Relaxed point defects in InAs (F-43m)

Each is one defect in a periodic cell, named by the atoms that it adds and removes. Nearby atoms may have rearranged, and its site needn't be the most stable one. Unless it was free, the lattice is the bulk crystal's, which may come from another functional.

Mn in place of one In atom (As27In26Mn, charge +2, atomic moments summing to 2.6 μB), relaxed in r2SCAN+rVV10:
54
Lattice="9.1237 0 -9.1237 0 9.1237 -9.1237 9.1237 9.1237 0" pbc="T T T"
As 10.512 10.517 -16.803
As 13.688 13.675 -16.751
As 16.817 16.796 -16.762
In 9.146 6.101 -15.188
In 12.13 9.172 -15.212
In 9.125 12.143 -15.206
In 15.203 12.177 -15.211
In 12.165 15.196 -15.212
As 10.653 7.611 -13.666
As 13.687 10.64 -13.688
As 7.603 10.65 -13.657
As 10.649 13.669 -13.69
As 16.726 13.675 -13.686
As 13.686 16.714 -13.686
In 6.083 6.072 -12.155
In 15.233 9.163 -12.158
In 12.166 12.173 -12.152
In 12.172 6.092 -12.145
In 9.118 9.128 -12.144
As 13.707 7.614 -10.653
As 10.637 4.551 -10.639
As 7.595 7.588 -10.637
As 16.838 10.533 -10.584
As 4.551 10.641 -10.633
As 10.648 10.636 -10.639
As 7.615 13.693 -10.647
As 13.684 13.676 -10.624
As 10.553 16.791 -10.616
In 6.128 3.015 -9.114
In 12.116 3.007 -9.11
In 3.02 6.12 -9.108
In 9.122 6.083 -9.121
In 15.233 6.117 -9.125
In 6.08 9.131 -9.122
In 12.166 9.128 -9.12
In 9.122 12.177 -9.122
Mn 9.113 18.196 -9.139
As 7.616 4.552 -7.597
As 4.544 7.623 -7.592
As 10.652 7.586 -7.611
As 7.602 10.639 -7.611
As 13.694 10.638 -7.611
As 10.636 13.691 -7.604
In 6.099 0.032 -6.073
In 3.057 3.066 -6.095
In 6.075 6.093 -6.09
In 9.126 9.132 -6.095
As 4.562 4.574 -4.56
As 7.599 7.607 -4.582
As 10.648 10.65 -4.59
In 9.113 6.097 -3.06
In 3.029 0.031 -3.047
In 0.014 3.028 -3.041
In 6.069 3.066 -3.021

Mn in place of one In atom (As27In26Mn, atomic moments summing to 3.8 μB), loosely relaxed in r2SCAN+rVV10:
54
Lattice="9.1237 0 -9.1237 0 9.1237 -9.1237 9.1237 9.1237 0" pbc="T T T"
In 12.128 12.148 -18.221
In 15.221 15.221 -18.232
As 10.529 10.543 -16.84
As 16.798 16.765 -16.79
As 13.674 13.68 -16.728
In 9.116 6.098 -15.211
In 12.128 9.179 -15.24
In 9.15 12.149 -15.239
In 15.201 12.174 -15.201
As 10.652 7.606 -13.694
As 7.614 10.644 -13.687
As 13.682 10.641 -13.687
As 10.644 13.679 -13.695
As 16.724 13.683 -13.677
As 13.686 16.74 -13.686
In 6.08 6.095 -12.163
In 12.175 6.103 -12.165
In 9.131 9.121 -12.164
In 12.17 12.174 -12.167
In 9.139 15.221 -12.155
In 9.102 3.032 -12.133
In 15.24 9.179 -12.133
As 10.652 4.561 -10.651
As 7.606 7.602 -10.639
As 13.702 7.608 -10.646
As 4.557 10.644 -10.634
As 10.646 10.644 -10.644
As 7.603 13.682 -10.646
As 13.693 13.682 -10.642
As 10.577 16.766 -10.577
As 16.83 10.559 -10.543
In 6.116 3.03 -9.143
In 3.03 6.102 -9.13
In 9.124 6.074 -9.122
In 6.08 9.122 -9.116
In 12.169 9.121 -9.128
In 9.125 12.169 -9.122
Mn 9.113 18.184 -9.134
As 7.596 4.56 -7.594
As 4.55 7.608 -7.596
As 10.641 7.601 -7.607
As 7.601 10.644 -7.601
As 13.691 10.642 -7.613
As 10.647 13.68 -7.6
In 6.115 0.016 -6.109
In 3.046 3.046 -6.079
In 6.079 6.103 -6.074
In 12.168 6.093 -6.079
In 9.119 9.121 -6.08
As 4.562 4.559 -4.561
As 10.634 10.644 -4.559
As 7.599 7.607 -4.548
In 3.012 0.017 -3.012
In 6.082 3.047 -3.04

Mn in place of one In atom (As27In26Mn, charge -2, atomic moments summing to 3.7 μB), loosely relaxed in r2SCAN+rVV10:
54
Lattice="9.1237 0 -9.1237 0 9.1237 -9.1237 9.1237 9.1237 0" pbc="T T T"
In 12.133 12.134 -18.212
In 15.234 15.234 -18.201
As 10.541 10.554 -16.833
As 16.793 16.818 -16.797
As 13.68 13.673 -16.732
In 12.122 9.166 -15.248
In 9.163 12.132 -15.237
In 15.187 12.157 -15.192
In 12.171 15.192 -15.201
In 18.201 15.238 -15.236
In 15.231 18.232 -15.231
As 10.637 7.598 -13.702
As 7.601 10.649 -13.689
As 13.684 10.608 -13.685
As 10.641 13.674 -13.69
As 16.727 13.677 -13.685
As 13.684 16.734 -13.688
In 12.166 6.103 -12.16
In 9.126 9.124 -12.172
In 6.094 12.179 -12.155
In 12.178 12.158 -12.182
In 15.198 15.197 -12.173
In 15.251 9.166 -12.119
In 18.211 12.139 -12.132
In 9.172 15.234 -12.134
In 12.14 18.231 -12.14
As 10.648 4.554 -10.649
As 7.6 7.595 -10.645
As 13.703 7.601 -10.636
As 4.558 10.65 -10.647
As 10.646 10.64 -10.644
As 7.609 13.704 -10.638
As 13.687 13.677 -10.642
As 10.578 16.817 -10.574
As 16.826 10.566 -10.541
In 15.238 12.14 -9.155
In 12.137 15.237 -9.165
In 9.127 6.073 -9.119
In 6.074 9.125 -9.121
In 12.178 9.127 -9.122
In 9.123 12.171 -9.123
Mn 9.123 18.235 -9.125
As 7.599 4.553 -7.595
As 4.547 7.597 -7.607
As 10.648 7.6 -7.6
As 7.603 10.64 -7.601
As 13.69 10.656 -7.598
As 10.639 13.704 -7.607
In 3.034 3.059 -6.086
In 6.089 6.103 -6.078
In 9.125 9.125 -6.07
As 4.564 4.568 -4.56
As 10.646 10.654 -4.556
As 7.613 7.602 -4.541

Mn in place of one In atom (As27In26Mn, charge -1, atomic moments summing to 4.4 μB), loosely relaxed in r2SCAN+rVV10:
54
Lattice="9.1237 0 -9.1237 0 9.1237 -9.1237 9.1237 9.1237 0" pbc="T T T"
In 12.126 12.134 -18.226
In 15.222 15.225 -18.208
As 10.54 10.563 -16.834
As 16.77 16.778 -16.768
As 13.67 13.671 -16.735
In 12.124 9.177 -15.247
In 9.149 12.136 -15.246
In 15.198 12.171 -15.198
In 12.168 15.203 -15.204
In 18.214 15.226 -15.219
In 15.227 18.23 -15.221
As 10.643 7.608 -13.701
As 13.683 10.632 -13.688
As 7.6 10.651 -13.692
As 10.637 13.672 -13.7
As 16.731 13.674 -13.674
As 13.685 16.727 -13.686
In 12.171 6.108 -12.165
In 9.125 9.127 -12.174
In 12.172 12.171 -12.172
In 15.205 15.205 -12.165
In 15.245 9.18 -12.123
In 18.226 12.141 -12.127
In 9.164 15.225 -12.148
In 12.148 18.229 -12.146
As 10.651 4.567 -10.651
As 7.603 7.607 -10.643
As 13.704 7.609 -10.64
As 4.556 10.649 -10.65
As 10.645 10.643 -10.644
As 7.607 13.7 -10.64
As 13.697 13.673 -10.638
As 10.604 16.778 -10.598
As 16.823 10.576 -10.545
In 12.151 15.224 -9.155
In 9.125 6.08 -9.122
In 6.07 9.125 -9.122
In 12.178 9.129 -9.121
In 15.243 12.141 -9.142
In 9.124 12.171 -9.122
Mn 9.116 18.173 -9.131
As 7.597 4.567 -7.595
As 4.545 7.606 -7.602
As 10.644 7.607 -7.603
As 7.601 10.642 -7.602
As 13.693 10.65 -7.597
As 10.641 13.697 -7.603
In 3.04 3.052 -6.082
In 6.083 6.107 -6.074
In 9.125 9.127 -6.069
As 4.563 4.569 -4.56
As 10.648 10.65 -4.554
As 7.606 7.61 -4.541
In 6.09 3.053 -3.035

Mn in place of one In atom (As27In26Mn, charge +1, atomic moments summing to 3.2 μB), relaxed in r2SCAN+rVV10:
54
Lattice="9.1237 0 -9.1237 0 9.1237 -9.1237 9.1237 9.1237 0" pbc="T T T"
As 10.559 10.514 -16.813
As 16.769 16.813 -16.778
As 13.684 13.676 -16.736
In 9.122 6.131 -15.212
In 12.154 9.162 -15.216
In 9.147 12.125 -15.226
In 12.165 15.198 -15.208
As 10.655 7.611 -13.68
As 7.609 10.645 -13.672
As 13.684 10.655 -13.686
As 10.636 13.678 -13.685
As 16.737 13.677 -13.684
As 13.688 16.712 -13.683
In 6.088 6.075 -12.155
In 12.161 6.081 -12.159
In 9.126 9.123 -12.153
In 15.209 9.151 -12.164
In 12.16 12.175 -12.158
As 13.679 7.608 -10.653
As 10.644 4.532 -10.636
As 7.609 7.589 -10.64
As 16.793 10.523 -10.576
As 4.575 10.643 -10.638
As 10.641 10.649 -10.64
As 7.609 13.712 -10.639
As 13.686 13.675 -10.63
As 10.594 16.814 -10.599
In 3.033 6.132 -9.118
In 9.126 6.067 -9.122
In 15.214 6.126 -9.118
In 6.094 9.122 -9.122
In 12.153 9.12 -9.126
In 3.02 12.125 -9.106
In 15.23 12.133 -9.117
In 9.121 12.181 -9.125
Mn 9.112 18.213 -9.133
As 7.615 4.533 -7.6
As 4.568 7.613 -7.59
As 10.641 7.587 -7.603
As 7.606 10.648 -7.606
As 13.67 10.639 -7.606
As 10.635 13.71 -7.61
In 6.083 0.027 -6.075
In 3.035 3.069 -6.088
In 6.089 6.081 -6.085
In 9.121 9.121 -6.092
In 6.088 12.175 -6.088
As 4.562 4.563 -4.561
As 7.594 7.607 -4.567
As 10.642 10.642 -4.575
In 3.047 0.028 -3.04
In 6.093 3.068 -3.031
In 9.133 6.126 -3.034
In 9.122 12.133 -3.019
